Relaxed structures from a DFT study of CH3C(O)C(CH)CH2 adsorbed on Ru(10-11)

They can include metastable forms and reference structures, such as a clean host or a free molecule. Learned potentials proposed many of the starting structures, and made any amorphous part.

A slab (C5H6ORu56), relaxed in rev-vdW-DF2 with the first 28 atoms held:
68
Lattice="9.7555 0 0 -4.8777 9.4871 0 0 0 22.5" pbc="T T F"
Ru 3.493 0 6
Ru 8.371 1.355 6
Ru 3.493 2.711 6
Ru -1.385 4.066 6
Ru 3.493 5.421 6
Ru -1.385 6.777 6
Ru 3.493 8.132 6
Ru 0.866 0 6.343
Ru 5.743 1.355 6.343
Ru 0.866 2.711 6.343
Ru 5.744 4.066 6.343
Ru 0.866 5.421 6.343
Ru 5.744 6.777 6.343
Ru 0.866 8.132 6.343
Ru 7.241 0 8.058
Ru 2.363 1.355 8.058
Ru 7.241 2.711 8.058
Ru 2.363 4.066 8.058
Ru -2.515 5.421 8.058
Ru 2.363 6.777 8.058
Ru -2.515 8.132 8.058
Ru 4.614 0 8.401
Ru -0.264 1.355 8.401
Ru 4.614 2.711 8.401
Ru -0.264 4.066 8.401
Ru 4.614 5.421 8.401
Ru -0.264 6.777 8.401
Ru 4.614 8.132 8.401
Ru 1.228 5.439 10.139
Ru 6.112 6.77 10.143
Ru 1.222 8.134 10.131
Ru 1.222 0.019 10.164
Ru 6.084 1.36 10.153
Ru 1.215 2.719 10.156
Ru 6.104 4.077 10.16
Ru 8.349 0.008 10.483
Ru 3.46 1.355 10.506
Ru 8.342 2.729 10.494
Ru 3.479 4.084 10.501
Ru -1.402 5.423 10.48
Ru 3.499 6.775 10.469
Ru -1.412 8.142 10.48
Ru 0.131 1.394 12.145
Ru 5.013 2.696 12.141
Ru 0.158 4.091 12.139
Ru 0.133 6.783 12.112
Ru 4.971 8.177 12.111
Ru 0.153 9.478 12.139
Ru 5.034 5.396 12.192
Ru 7.222 1.357 12.419
Ru 2.341 2.72 12.427
Ru 7.263 4.034 12.439
Ru -2.451 6.829 12.438
Ru 2.362 5.388 12.505
Ru 2.346 8.188 12.501
Ru -2.496 9.481 12.492
C 3.116 6.806 13.851
C 4.591 6.767 14.044
O -3.012 7.98 14.134
C 5.35 8.051 14.172
C 5.255 5.504 14.326
H 4.623 4.714 14.744
H 6.254 5.564 14.776
H 2.483 6.749 14.762
H 0.393 0.576 14.959
H 3.753 9.137 15.144
C 4.849 9.067 15.169
H 5.17 8.762 16.181

A slab (C5H6ORu56), relaxed in rev-vdW-DF2 with the first 28 atoms held:
68
Lattice="9.7555 0 0 -4.8777 9.4871 0 0 0 22.5" pbc="T T F"
Ru 3.493 0 6
Ru 8.371 1.355 6
Ru 3.493 2.711 6
Ru -1.385 4.066 6
Ru 3.493 5.421 6
Ru -1.385 6.777 6
Ru 3.493 8.132 6
Ru 0.866 0 6.343
Ru 5.743 1.355 6.343
Ru 0.866 2.711 6.343
Ru 5.744 4.066 6.343
Ru 0.866 5.421 6.343
Ru 5.744 6.777 6.343
Ru 0.866 8.132 6.343
Ru 7.241 0 8.058
Ru 2.363 1.355 8.058
Ru 7.241 2.711 8.058
Ru 2.363 4.066 8.058
Ru -2.515 5.421 8.058
Ru 2.363 6.777 8.058
Ru -2.515 8.132 8.058
Ru 4.614 0 8.401
Ru -0.264 1.355 8.401
Ru 4.614 2.711 8.401
Ru -0.264 4.066 8.401
Ru 4.614 5.421 8.401
Ru -0.264 6.777 8.401
Ru 4.614 8.132 8.401
Ru 6.104 1.369 10.133
Ru 6.088 4.063 10.149
Ru 1.212 5.426 10.149
Ru 1.238 8.137 10.144
Ru 1.238 0.002 10.15
Ru 1.217 2.713 10.165
Ru 6.1 6.791 10.165
Ru -1.38 8.101 10.437
Ru 8.369 0.007 10.485
Ru 3.477 1.364 10.468
Ru 8.356 2.698 10.495
Ru 3.461 4.072 10.494
Ru -1.419 5.426 10.493
Ru 3.478 6.797 10.498
Ru 5.012 2.708 12.141
Ru 0.119 4.1 12.143
Ru 5.016 5.41 12.137
Ru 0.137 6.791 12.131
Ru 0.085 9.479 12.117
Ru 0.15 1.382 12.222
Ru 5.007 8.102 12.179
Ru 2.372 2.767 12.443
Ru 7.21 4.068 12.417
Ru 2.332 5.435 12.416
Ru -2.492 6.757 12.438
Ru 2.436 0.037 12.455
Ru 7.174 1.404 12.506
Ru 2.332 8.095 12.479
C 1.327 0.923 13.915
C 0.119 0.098 14.111
O 7.446 0.058 14.098
C 8.581 0.788 14.281
C 5.106 8.14 14.303
H 1.657 1.619 14.706
H -3.682 7.824 14.718
H 4.249 7.636 14.762
H 7.514 2.379 15.283
H -0.465 2.568 15.288
C 8.47 1.843 15.36
H 8.515 1.347 16.347

A slab (C5H6ORu56), relaxed in rev-vdW-DF2 with the first 28 atoms held:
68
Lattice="9.7555 0 0 -4.8777 9.4871 0 0 0 22.5" pbc="T T F"
Ru 3.493 0 6
Ru 8.371 1.355 6
Ru 3.493 2.711 6
Ru -1.385 4.066 6
Ru 3.493 5.421 6
Ru -1.385 6.777 6
Ru 3.493 8.132 6
Ru 0.866 0 6.343
Ru 5.743 1.355 6.343
Ru 0.866 2.711 6.343
Ru 5.744 4.066 6.343
Ru 0.866 5.421 6.343
Ru 5.744 6.777 6.343
Ru 0.866 8.132 6.343
Ru 7.241 0 8.058
Ru 2.363 1.355 8.058
Ru 7.241 2.711 8.058
Ru 2.363 4.066 8.058
Ru -2.515 5.421 8.058
Ru 2.363 6.777 8.058
Ru -2.515 8.132 8.058
Ru 4.614 0 8.401
Ru -0.264 1.355 8.401
Ru 4.614 2.711 8.401
Ru -0.264 4.066 8.401
Ru 4.614 5.421 8.401
Ru -0.264 6.777 8.401
Ru 4.614 8.132 8.401
Ru 1.232 0.035 10.149
Ru 6.088 1.357 10.126
Ru 6.107 4.068 10.126
Ru 6.114 6.761 10.146
Ru 1.23 8.141 10.111
Ru 1.208 2.714 10.17
Ru 1.213 5.426 10.159
Ru 8.343 0.008 10.481
Ru 3.466 1.376 10.487
Ru 8.345 2.702 10.51
Ru 3.471 4.086 10.503
Ru -1.409 5.421 10.494
Ru 3.475 6.784 10.462
Ru -1.391 8.145 10.475
Ru 5.033 0.001 12.126
Ru 5.036 2.699 12.147
Ru 0.141 6.804 12.137
Ru 5.129 8.142 12.063
Ru 0.104 1.355 12.195
Ru 0.118 4.082 12.159
Ru 4.955 5.462 12.242
Ru 2.417 0.056 12.438
Ru 2.352 2.72 12.426
Ru 7.185 4.094 12.419
Ru 7.208 1.376 12.514
Ru 2.33 5.391 12.472
Ru -2.47 6.743 12.453
Ru 2.36 8.105 12.521
C 3.694 6.479 13.709
O 8.561 0.789 13.998
C 4.18 7.867 14.004
C -4.116 8.087 14.123
C 3.23 8.986 14.27
H -3.571 7.196 14.498
H 3.313 5.9 14.59
H -3.814 9.022 14.622
H 6.392 0.136 15.423
C 2.352 8.916 15.498
H 1.948 7.902 15.633
H 2.955 9.176 16.387

A slab (C5H6ORu56), relaxed in rev-vdW-DF2 with the first 28 atoms held:
68
Lattice="9.7555 0 0 -4.8777 9.4871 0 0 0 22.5" pbc="T T F"
Ru 3.493 0 6
Ru 8.371 1.355 6
Ru 3.493 2.711 6
Ru -1.385 4.066 6
Ru 3.493 5.421 6
Ru -1.385 6.777 6
Ru 3.493 8.132 6
Ru 0.866 0 6.343
Ru 5.743 1.355 6.343
Ru 0.866 2.711 6.343
Ru 5.744 4.066 6.343
Ru 0.866 5.421 6.343
Ru 5.744 6.777 6.343
Ru 0.866 8.132 6.343
Ru 7.241 0 8.058
Ru 2.363 1.355 8.058
Ru 7.241 2.711 8.058
Ru 2.363 4.066 8.058
Ru -2.515 5.421 8.058
Ru 2.363 6.777 8.058
Ru -2.515 8.132 8.058
Ru 4.614 0 8.401
Ru -0.264 1.355 8.401
Ru 4.614 2.711 8.401
Ru -0.264 4.066 8.401
Ru 4.614 5.421 8.401
Ru -0.264 6.777 8.401
Ru 4.614 8.132 8.401
Ru 6.088 1.369 10.127
Ru 1.233 2.688 10.145
Ru 6.109 4.064 10.112
Ru 1.24 5.451 10.149
Ru 1.229 8.141 10.125
Ru 1.207 0.008 10.169
Ru 6.09 6.782 10.159
Ru 8.344 0.02 10.509
Ru 3.465 1.343 10.487
Ru 8.346 2.711 10.479
Ru 3.487 4.065 10.473
Ru -1.404 5.421 10.465
Ru 3.469 6.789 10.491
Ru -1.405 8.12 10.503
Ru 5.036 0.024 12.148
Ru 5.027 2.72 12.124
Ru 0.253 4.072 12.063
Ru 5.022 5.405 12.138
Ru 0.103 1.371 12.201
Ru 0.076 6.749 12.242
Ru 4.998 8.125 12.158
Ru 2.351 0 12.427
Ru 2.416 2.666 12.434
Ru 2.309 8.113 12.418
Ru 7.207 1.343 12.512
Ru 7.237 4.105 12.521
Ru 2.411 5.467 12.459
Ru -2.545 6.814 12.471
C -1.175 5.743 13.72
O 8.579 1.933 13.989
C -0.691 4.348 13.999
C 0.771 4.138 14.122
C -1.634 3.222 14.263
H 1.308 5.03 14.503
H 1.081 3.203 14.617
H -1.518 6.325 14.612
H 6.428 2.555 15.428
C 7.249 3.281 15.495
H 6.822 4.286 15.625
H 7.863 3.042 16.383

A slab (C5H6ORu56), relaxed in rev-vdW-DF2 with the first 28 atoms held:
68
Lattice="9.7555 0 0 -4.8777 9.4871 0 0 0 22.5" pbc="T T F"
Ru 3.493 0 6
Ru 8.371 1.355 6
Ru 3.493 2.711 6
Ru -1.385 4.066 6
Ru 3.493 5.421 6
Ru -1.385 6.777 6
Ru 3.493 8.132 6
Ru 0.866 0 6.343
Ru 5.743 1.355 6.343
Ru 0.866 2.711 6.343
Ru 5.744 4.066 6.343
Ru 0.866 5.421 6.343
Ru 5.744 6.777 6.343
Ru 0.866 8.132 6.343
Ru 7.241 0 8.058
Ru 2.363 1.355 8.058
Ru 7.241 2.711 8.058
Ru 2.363 4.066 8.058
Ru -2.515 5.421 8.058
Ru 2.363 6.777 8.058
Ru -2.515 8.132 8.058
Ru 4.614 0 8.401
Ru -0.264 1.355 8.401
Ru 4.614 2.711 8.401
Ru -0.264 4.066 8.401
Ru 4.614 5.421 8.401
Ru -0.264 6.777 8.401
Ru 4.614 8.132 8.401
Ru 1.232 0.005 10.121
Ru 6.091 6.787 10.121
Ru 6.112 1.362 10.151
Ru 1.227 2.716 10.161
Ru 6.104 4.075 10.15
Ru 1.213 5.434 10.166
Ru 1.229 8.131 10.159
Ru 8.364 0.007 10.475
Ru 3.477 1.36 10.468
Ru -1.397 2.725 10.487
Ru 3.459 4.074 10.487
Ru -1.408 5.442 10.504
Ru 3.464 6.778 10.485
Ru -1.4 8.132 10.48
Ru 5.072 0.032 12.114
Ru 0.127 1.355 12.12
Ru 5.03 2.746 12.117
Ru 0.167 4.047 12.149
Ru 5.037 5.433 12.139
Ru 5.012 8.137 12.124
Ru 0.13 6.808 12.21
Ru 7.269 1.405 12.443
Ru 7.233 4.063 12.419
Ru 2.363 5.425 12.426
Ru 2.409 8.108 12.434
Ru 2.412 2.754 12.542
Ru -2.549 6.746 12.503
Ru -2.573 9.47 12.534
C 2.933 1.372 13.98
O -1.124 7.236 13.985
C 3.863 0.225 14.111
C 5.331 0.268 14.204
C -1.745 8.427 14.312
H 5.728 1.225 14.578
H 0.901 8.883 14.703
H 2.306 1.615 14.858
H -3.354 7.431 15.354
C -2.664 8.273 15.503
H -3.254 9.18 15.679
H -2.051 8.066 16.399
